Relaxed surfaces of MnGeO4 (Cmmm)

Miller indices refer to the conventional cell with roughly a = 6.2 Å, b = 6.2 Å, c = 2.9 Å. A slab's termination, or an adsorbate's site, needn't be the most stable one. Unless it was free, the lattice is the bulk crystal's, which may come from another functional.

A (010) slab (16 Ge, 16 Mn and 64 O atoms), relaxed in r2SCAN+rVV10:
96
Lattice="8.4467 0 0 0.6698 8.4201 0 0 0 26.0611" pbc="T T F"
O 3.249 1.051 7.107
O 1.304 3.155 7.136
O 7.807 5.261 7.107
O 5.862 7.365 7.136
Mn 4.218 0.001 8.212
O 0.85 0.783 8.192
O 5.647 1.318 8.191
Mn 2.28 2.1 8.212
O 7.35 2.89 8.192
O 3.706 3.42 8.191
Mn 8.776 4.212 8.212
O 5.408 4.993 8.192
O 1.759 5.528 8.191
Mn 6.838 6.31 8.212
O 3.462 7.1 8.192
O 8.264 7.63 8.191
Ge 7.472 1.05 8.503
Ge 5.528 3.155 8.504
Ge 3.584 5.26 8.503
Ge 1.64 7.365 8.504
O 3.249 1.05 9.531
O 1.306 3.157 9.532
O 7.807 5.26 9.531
O 5.864 7.367 9.532
O 7.471 1.049 10.296
O 5.528 3.155 10.298
O 3.582 5.259 10.296
O 1.64 7.365 10.298
Ge 3.249 1.05 11.363
Ge 1.305 3.155 11.362
Ge 7.807 5.26 11.363
Ge 5.863 7.365 11.362
O 5.111 0.821 11.476
O 1.387 1.28 11.474
Mn 6.501 2.102 11.546
O 3.167 2.925 11.476
O 7.888 3.386 11.474
Mn 4.555 4.209 11.546
O 1.222 5.031 11.476
O 5.945 5.49 11.474
Mn 2.612 6.312 11.546
O 7.726 7.135 11.476
O 4 7.596 11.474
Mn 9.114 8.419 11.546
O 7.475 1.053 12.724
O 5.527 3.155 12.723
O 3.586 5.263 12.724
O 1.639 7.365 12.723
O 3.25 1.051 13.339
O 1.302 3.153 13.337
O 7.808 5.261 13.339
O 5.86 7.363 13.337
Mn 2.276 2.103 14.515
Mn 8.78 4.207 14.515
Mn 6.834 6.313 14.515
Mn 4.891 8.417 14.515
O 0.889 0.819 14.587
O 5.609 1.281 14.585
O 7.39 2.926 14.587
O 3.666 3.385 14.585
O 5.447 5.029 14.587
O 1.721 5.491 14.585
O 3.501 7.136 14.587
O 8.224 7.595 14.585
Ge 7.472 1.05 14.699
Ge 5.528 3.155 14.698
Ge 3.584 5.26 14.699
Ge 1.639 7.365 14.698
O 3.249 1.05 15.763
O 1.306 3.157 15.765
O 7.807 5.26 15.763
O 5.864 7.367 15.765
O 7.471 1.049 16.53
O 5.528 3.155 16.53
O 3.582 5.259 16.53
O 1.639 7.365 16.53
Ge 3.249 1.05 17.558
Ge 1.305 3.155 17.558
Ge 7.807 5.26 17.558
Ge 5.863 7.365 17.558
Mn 6.497 2.106 17.849
Mn 4.559 4.204 17.849
Mn 2.608 6.316 17.849
Mn 0.67 8.414 17.849
O 5.071 0.786 17.87
O 1.426 1.315 17.869
O 3.129 2.888 17.87
O 7.927 3.423 17.869
O 1.183 4.996 17.87
O 5.985 5.525 17.869
O 7.688 7.098 17.87
O 4.038 7.633 17.869
O 7.473 1.051 18.925
O 3.584 5.261 18.925
O 5.528 3.155 18.955
O 1.639 7.365 18.955

A (100) slab (16 Ge, 16 Mn and 64 O atoms), relaxed in r2SCAN+rVV10:
96
Lattice="8.4704 0 0 0.7153 8.4401 0 0 0 25.9989" pbc="T T F"
O 6.53 2.112 7.094
O 4.595 4.219 7.094
O 2.653 6.332 7.094
O 0.717 8.439 7.094
Ge 7.499 1.054 8.172
O 4.125 1.844 8.244
O 0.463 2.371 8.249
Ge 5.56 3.163 8.178
O 2.187 3.956 8.24
Ge 3.622 5.274 8.172
O 8.717 6.064 8.244
O 5.056 6.592 8.249
Ge 1.683 7.383 8.178
O 6.78 8.176 8.24
O 2.403 0.263 8.252
O 6.996 4.483 8.252
Mn 2.293 2.111 8.468
Mn 0.358 4.217 8.468
Mn 6.886 6.331 8.468
Mn 4.951 8.437 8.468
O 6.529 2.105 9.519
O 4.588 4.217 9.519
O 2.651 6.325 9.519
O 9.18 8.438 9.519
O 4.238 0.002 10.254
O 2.299 2.112 10.254
O 0.36 4.222 10.254
O 6.892 6.332 10.254
Mn 8.468 0.001 11.348
Mn 6.533 2.108 11.348
Mn 4.59 4.221 11.348
Mn 2.655 6.328 11.348
O 6.598 0.225 11.421
O 8.403 1.884 11.409
O 4.661 2.337 11.414
O 6.462 3.992 11.411
O 2.72 4.445 11.421
O 4.526 6.104 11.409
O 0.784 6.557 11.414
O 2.584 8.212 11.411
Ge 3.265 1.054 11.519
Ge 1.326 3.165 11.521
Ge 7.858 5.274 11.519
Ge 5.919 7.385 11.521
O 2.295 2.107 12.668
O 8.825 4.218 12.668
O 6.887 6.327 12.668
O 4.948 8.438 12.668
O 0.004 0.003 13.331
O 6.534 2.114 13.331
O 4.597 4.223 13.331
O 2.657 6.334 13.331
Ge 7.503 1.056 14.478
Ge 5.564 3.167 14.48
Ge 3.625 5.276 14.478
Ge 1.686 7.387 14.48
O 2.367 0.229 14.588
O 4.167 1.884 14.585
O 0.426 2.337 14.59
O 2.231 3.996 14.578
O 6.96 4.449 14.588
O 8.76 6.104 14.585
O 5.018 6.557 14.59
O 6.824 8.216 14.578
Mn 4.239 0 14.651
Mn 2.296 2.113 14.651
Mn 0.361 4.22 14.651
Mn 6.889 6.333 14.651
O 6.53 2.109 15.745
O 4.591 4.219 15.745
O 2.653 6.329 15.745
O 9.184 8.439 15.745
O 4.241 0.003 16.48
O 2.3 2.116 16.48
O 0.364 4.224 16.48
O 6.893 6.336 16.48
Mn 0 0.004 17.531
Mn 6.536 2.11 17.531
Mn 4.593 4.224 17.531
Mn 2.658 6.33 17.531
O 8.366 1.849 17.749
O 6.426 3.958 17.747
O 4.488 6.07 17.749
O 2.548 8.178 17.747
O 6.642 0.265 17.759
Ge 3.269 1.058 17.821
O 4.704 2.377 17.754
Ge 1.329 3.167 17.827
O 2.764 4.485 17.759
Ge 7.861 5.278 17.821
O 0.827 6.597 17.754
Ge 5.922 7.387 17.827
O 4.234 0.002 18.905
O 2.299 2.109 18.905
O 8.827 4.222 18.905
O 6.891 6.329 18.905

A (010) slab (24 Ge, 24 Mn and 96 O atoms), relaxed in r2SCAN+rVV10 with the first 48 atoms held:
144
Lattice="8.4467 0 0 0.6698 8.4201 0 0 0 32.2983" pbc="T T F"
O 3.249 1.051 13.379
O 1.302 3.153 13.377
O 7.807 5.261 13.379
O 5.86 7.363 13.377
O 0.883 0.815 14.591
Ge 7.472 1.05 14.59
O 5.614 1.285 14.589
Mn 2.275 2.103 14.59
O 7.385 2.921 14.591
Ge 5.527 3.155 14.59
O 3.67 3.389 14.589
Mn 8.78 4.206 14.59
O 5.441 5.025 14.591
Ge 3.583 5.26 14.59
O 1.725 5.495 14.589
Mn 6.834 6.313 14.59
O 3.497 7.131 14.591
Ge 1.639 7.365 14.59
O 8.228 7.599 14.589
Mn 4.891 8.416 14.59
O 3.248 1.049 15.801
O 1.306 3.157 15.803
O 7.806 5.259 15.801
O 5.864 7.367 15.803
O 7.469 1.047 16.496
O 5.527 3.155 16.497
O 3.58 5.257 16.496
O 1.639 7.365 16.497
O 5.105 0.815 17.71
Ge 3.247 1.049 17.708
O 1.39 1.283 17.707
Mn 6.5 2.1 17.708
O 3.161 2.919 17.71
Ge 1.303 3.154 17.708
O 7.892 3.389 17.707
Mn 4.553 4.208 17.708
O 1.217 5.025 17.71
Ge 7.806 5.259 17.708
O 5.948 5.493 17.707
Mn 2.611 6.311 17.708
O 7.72 7.129 17.71
Ge 5.861 7.364 17.708
O 4.003 7.599 17.707
Mn 9.112 8.418 17.708
O 7.473 1.051 18.921
O 5.526 3.153 18.92
O 3.584 5.261 18.921
O 1.637 7.363 18.92
O 3.25 1.051 7.141
O 7.808 5.261 7.141
O 1.304 3.155 7.169
O 5.862 7.365 7.169
Mn 4.218 0.002 8.247
O 0.851 0.784 8.195
O 5.648 1.318 8.193
Mn 2.281 2.1 8.247
O 7.351 2.891 8.195
O 3.706 3.421 8.193
Mn 8.777 4.212 8.247
O 5.409 4.994 8.195
O 1.759 5.528 8.193
Mn 6.839 6.31 8.247
O 3.463 7.101 8.195
O 8.264 7.631 8.193
Ge 7.473 1.051 8.489
Ge 5.528 3.156 8.49
Ge 3.584 5.261 8.489
Ge 1.64 7.366 8.49
O 3.249 1.051 9.568
O 1.307 3.157 9.568
O 7.808 5.261 9.568
O 5.865 7.367 9.568
O 7.471 1.049 10.283
O 5.528 3.156 10.285
O 3.583 5.259 10.283
O 1.64 7.366 10.285
Ge 3.249 1.051 11.42
Ge 1.305 3.156 11.416
Ge 7.808 5.261 11.42
Ge 5.863 7.366 11.416
O 5.115 0.824 11.491
O 1.384 1.277 11.488
Mn 6.501 2.103 11.518
O 3.172 2.928 11.491
O 7.885 3.383 11.488
Mn 4.556 4.209 11.518
O 1.227 5.034 11.491
O 5.942 5.487 11.488
Mn 2.613 6.313 11.518
O 7.73 7.139 11.491
O 3.996 7.593 11.488
Mn 9.114 8.419 11.518
O 7.475 1.053 12.695
O 5.528 3.155 12.694
O 3.586 5.263 12.695
O 1.639 7.365 12.694
O 3.247 1.049 19.605
O 1.3 3.151 19.603
O 7.805 5.259 19.605
O 5.859 7.361 19.603
O 0.89 0.821 20.81
O 5.603 1.275 20.807
Mn 2.274 2.101 20.781
O 7.391 2.927 20.81
O 3.66 3.379 20.807
Mn 8.777 4.205 20.781
O 5.448 5.031 20.81
O 1.715 5.485 20.807
Mn 6.832 6.311 20.781
O 3.503 7.137 20.81
O 8.218 7.59 20.807
Mn 4.889 8.415 20.781
Ge 7.47 1.048 20.882
Ge 5.526 3.153 20.878
Ge 3.581 5.258 20.882
Ge 1.637 7.363 20.878
O 3.247 1.048 22.013
O 1.304 3.154 22.015
O 7.805 5.258 22.013
O 5.862 7.365 22.015
O 7.468 1.047 22.731
O 5.526 3.153 22.73
O 3.58 5.257 22.731
O 1.637 7.363 22.73
Ge 3.247 1.048 23.808
Ge 1.302 3.153 23.809
Ge 7.805 5.258 23.808
Ge 5.861 7.363 23.809
O 5.069 0.783 24.105
O 1.424 1.313 24.104
Mn 6.494 2.104 24.051
O 3.127 2.886 24.105
O 7.924 3.42 24.104
Mn 4.557 4.202 24.051
O 1.181 4.993 24.105
O 5.982 5.523 24.104
Mn 2.606 6.314 24.051
O 7.685 7.096 24.105
O 4.036 7.63 24.104
Mn 9.115 8.412 24.051
O 7.471 1.049 25.13
O 3.582 5.259 25.13
O 5.525 3.153 25.158
O 1.637 7.363 25.158
